Relaxed structures: La2Ir3CoSi4

One point defect at a time was put into La2Ir3CoSi4: Si vacancy (next to 2 Co, 2 Ir and 1 Si); Si-on-Ir antisite (site 1 of 3). The perfect cell has 30 atoms. Its lattice was held, and the atoms relaxed.

La2Ir3CoSi4 (P-4m2), relaxed in PBEsol:
{"group": "P-4m2", "cell": {"a": 4.06, "c": 10.244}, "sites": [["Co", "1a", 0, 0, 0], ["Ir", "1b", 0.5, 0.5, 0], ["Ir", "1c", 0.5, 0.5, 0.5], ["Ir", "1d", 0, 0, 0.5], ["La", "2g", 0, 0.5, 0.7534], ["Si", "2g", 0, 0.5, 0.118], ["Si", "2g", 0, 0.5, 0.3757]]}

La2Ir3CoSi4 (P-4m2), relaxed in r2SCAN+rVV10:
{"group": "P-4m2", "cell": {"a": 4.079, "c": 10.303}, "sites": [["Co", "1a", 0, 0, 0], ["Ir", "1b", 0.5, 0.5, 0], ["Ir", "1c", 0.5, 0.5, 0.5], ["Ir", "1d", 0, 0, 0.5], ["La", "2g", 0, 0.5, 0.7537], ["Si", "2g", 0, 0.5, 0.1167], ["Si", "2g", 0, 0.5, 0.3779]]}

A neutral Si vacancy (next to 2 Co, 2 Ir and 1 Si) in La2Ir3CoSi4 (P-4m2), 30-atom cell, relaxed in r2SCAN:
29
Lattice="-4.0859 -4.0859 0 -8.1718 4.0859 0 0 0 -10.3675" pbc="T T T"
Co -4.092 -4.024 -10.297
Ir -2.023 -2.021 -10.348
Co -8.166 -0.062 -10.297
Ir -6.148 2.021 -10.348
Si -10.215 0 -9.282
Si -6.141 -0.011 -9.204
Si -2.031 0.011 -9.204
La -4.061 -2.041 -7.873
La -8.172 2.043 -7.853
La -4.111 2.041 -7.873
Si -10.215 0 -6.448
Si -6.122 -0.02 -6.434
Si -2.05 0.02 -6.434
Ir -4.084 -4.066 -5.21
Ir -2.059 -2.041 -5.217
Ir -8.174 -0.02 -5.21
Ir -4.086 0 -5.163
Ir -6.113 2.041 -5.217
Ir -6.129 -2.043 -5.147
Si -8.172 2.043 -4.002
Si -4.079 -2.04 -3.899
Si -4.092 2.04 -3.899
La -1.969 -0.071 -2.495
La -10.215 0 -2.46
La -6.203 0.071 -2.495
Si -4.065 -2.04 -1.166
Si -4.106 2.04 -1.166
Ir -6.129 -2.043 -0.012
Co -4.086 0 -0.005

A neutral Si vacancy (next to 2 Co, 2 Ir and 1 Si) in La2Ir3CoSi4 (P-4m2), 30-atom cell, relaxed in PBEsol:
29
Lattice="-4.0604 -4.0604 0 -8.1204 4.0601 0 0 0 -10.2436" pbc="T T T"
Co -4.059 -4.03 -10.186
Co -8.122 -0.031 -10.186
Si -10.151 0 -9.129
Si -6.1 -0.005 -9.069
Si -2.021 0.005 -9.069
La -4.028 -2.033 -7.786
La -4.092 2.033 -7.786
La -8.12 2.03 -7.728
Si -10.151 0 -6.406
Si -6.082 -0.023 -6.393
Si -2.039 0.023 -6.393
Ir -2.045 -2.027 -5.155
Ir -6.076 2.027 -5.155
Ir -4.059 -4.039 -5.147
Ir -6.09 -2.03 -5.085
Ir -8.122 -0.022 -5.147
Ir -4.06 0 -5.105
Si -8.12 2.03 -3.916
Si -4.052 -2.025 -3.82
Si -4.069 2.024 -3.82
La -1.96 -0.058 -2.47
La -10.151 0 -2.452
La -6.16 0.058 -2.47
Si -4.02 -2.03 -1.155
Si -4.101 2.03 -1.155
Ir -6.09 -2.03 -0.011
Co -4.06 0 0.001
Ir -10.064 2.042 -0.005
Ir -6.177 2.018 -0.005

A neutral Si vacancy (next to 2 Co, 2 Ir and 1 Si) in La2Ir3CoSi4 (P-4m2), 30-atom cell, relaxed in r2SCAN+rVV10:
29
Lattice="-4.0791 -4.0791 0 -8.1581 4.0791 0 0 0 -10.3028" pbc="T T T"
Ir -6.148 2.02 -10.289
Ir -10.168 2.059 -10.289
Co -4.083 -4.025 -10.237
Co -8.154 -0.054 -10.237
Si -10.198 0 -9.214
Si -6.13 -0.01 -9.138
Si -2.028 0.01 -9.138
La -4.053 -2.038 -7.823
La -8.158 2.04 -7.801
La -4.105 2.038 -7.823
Si -10.198 0 -6.417
Si -6.111 -0.02 -6.404
Si -2.047 0.02 -6.404
Ir -4.077 -4.059 -5.177
Ir -2.055 -2.037 -5.184
Ir -8.16 -0.02 -5.177
Ir -6.103 2.037 -5.184
Ir -6.119 -2.04 -5.114
Ir -4.079 0 -5.131
Si -8.158 2.04 -3.965
Si -4.073 -2.035 -3.864
Si -4.085 2.035 -3.864
La -1.964 -0.072 -2.481
La -6.194 0.072 -2.481
La -10.198 0 -2.447
Si -4.057 -2.037 -1.165
Si -4.101 2.037 -1.165
Ir -6.119 -2.04 -0.012
Co -4.079 0 -0.005

A neutral Si-on-Ir antisite (site 1 of 3) in La2Ir3CoSi4 (P-4m2), 30-atom cell, relaxed in r2SCAN:
{"group": "C222", "cell": {"a": 5.778, "b": 17.335, "c": 10.368}, "sites": [["Co", "2b", 0, 0.5, 0], ["Co", "4g", 0, 0.1663, 0], ["Ir", "2c", 0, 0.5, 0.5], ["Ir", "2d", 0, 0, 0.5], ["Ir", "4g", 0, 0.3351, 0], ["Ir", "4h", 0, 0.1665, 0.5], ["Ir", "4h", 0, 0.3333, 0.5], ["La", "4k", 0.25, 0.25, 0.2443], ["La", "8l", 0.2482, 0.0829, 0.7553], ["Si", "2a", 0, 0, 0], ["Si", "4k", 0.25, 0.25, 0.6213], ["Si", "4k", 0.25, 0.25, 0.8877], ["Si", "8l", 0.2471, 0.416, 0.1192], ["Si", "8l", 0.2493, 0.4167, 0.379]]}

A neutral Si-on-Ir antisite (site 1 of 3) in La2Ir3CoSi4 (P-4m2), 30-atom cell, relaxed in PBEsol:
{"group": "C222", "cell": {"a": 5.742, "b": 17.226, "c": 10.244}, "sites": [["Co", "2b", 0, 0.5, 0], ["Co", "4g", 0, 0.1664, 0], ["Ir", "2c", 0, 0.5, 0.5], ["Ir", "2d", 0, 0, 0.5], ["Ir", "4g", 0, 0.3351, 0], ["Ir", "4h", 0, 0.1665, 0.5], ["Ir", "4h", 0, 0.3332, 0.5], ["La", "4k", 0.25, 0.25, 0.2449], ["La", "8l", 0.2483, 0.0828, 0.755], ["Si", "2a", 0, 0, 0], ["Si", "4k", 0.25, 0.25, 0.6246], ["Si", "4k", 0.25, 0.25, 0.8849], ["Si", "8l", 0.2472, 0.4159, 0.1215], ["Si", "8l", 0.2492, 0.4167, 0.376]]}

A neutral Si-on-Ir antisite (site 1 of 3) in La2Ir3CoSi4 (P-4m2), 30-atom cell, relaxed in r2SCAN+rVV10:
{"group": "C222", "cell": {"a": 5.769, "b": 17.306, "c": 10.303}, "sites": [["Co", "2b", 0, 0.5, 0], ["Co", "4g", 0, 0.1665, 0], ["Ir", "2c", 0, 0.5, 0.5], ["Ir", "2d", 0, 0, 0.5], ["Ir", "4g", 0, 0.3351, 0], ["Ir", "4h", 0, 0.1665, 0.5], ["Ir", "4h", 0, 0.3333, 0.5], ["La", "4k", 0.25, 0.25, 0.2445], ["La", "8l", 0.2482, 0.0829, 0.7552], ["Si", "2a", 0, 0, 0], ["Si", "4k", 0.25, 0.25, 0.6223], ["Si", "4k", 0.25, 0.25, 0.8866], ["Si", "8l", 0.2473, 0.416, 0.1197], ["Si", "8l", 0.2493, 0.4167, 0.3781]]}
